Relaxed crystal structures

AsP (C2/m), relaxed in r2SCAN+rVV10:
{"group": "C2/m", "cell": {"a": 10.9, "b": 3.485, "c": 4.545, "beta": 88.04}, "sites": [["As", "4i", 0.1091, 0, 0.4022], ["P", "4i", 0.4018, 0, 0.944]]}

NiAsP (Cc), relaxed in r2SCAN+rVV10:
{"group": "Cc", "cell": {"a": 6.566, "b": 5.747, "c": 5.762, "beta": 118.36}, "sites": [["Ni", "4a", 0.25, 0.7625, 0.006], ["P", "4a", 0.2038, 0.1087, 0.8342], ["As", "4a", 0.2995, 0.3883, 0.1667]]}

NiAsP (Pmn21), relaxed in r2SCAN+rVV10:
{"group": "Pmn2_1", "cell": {"a": 3.495, "b": 4.555, "c": 5.596}, "sites": [["Ni", "2a", 0, 0.7678, 0], ["P", "2a", 0, 0.9546, 0.3693], ["As", "2a", 0, 0.549, 0.6221]]}

PdAsP (C2), relaxed in r2SCAN+rVV10:
{"group": "C2", "cell": {"a": 6.941, "b": 6.03, "c": 6.051, "beta": 121}, "sites": [["Pd", "4c", 0.253, 0.757, 0.7389], ["P", "4c", 0.1839, 0.1189, 0.5786], ["As", "4c", 0.2974, 0.3813, 0.909]]}

PdAsP (P-1), relaxed in r2SCAN+rVV10:
{"group": "P-1", "cell": {"a": 4.596, "b": 4.629, "c": 6.04, "alpha": 66.23, "beta": 112.07, "gamma": 98.43}, "sites": [["Pd", "1c", 0, 0.5, 0], ["Pd", "1f", 0.5, 0, 0.5], ["P", "2i", 0.327, 0.9206, 0.8441], ["As", "2i", 0.0661, 0.7037, 0.3249]]}
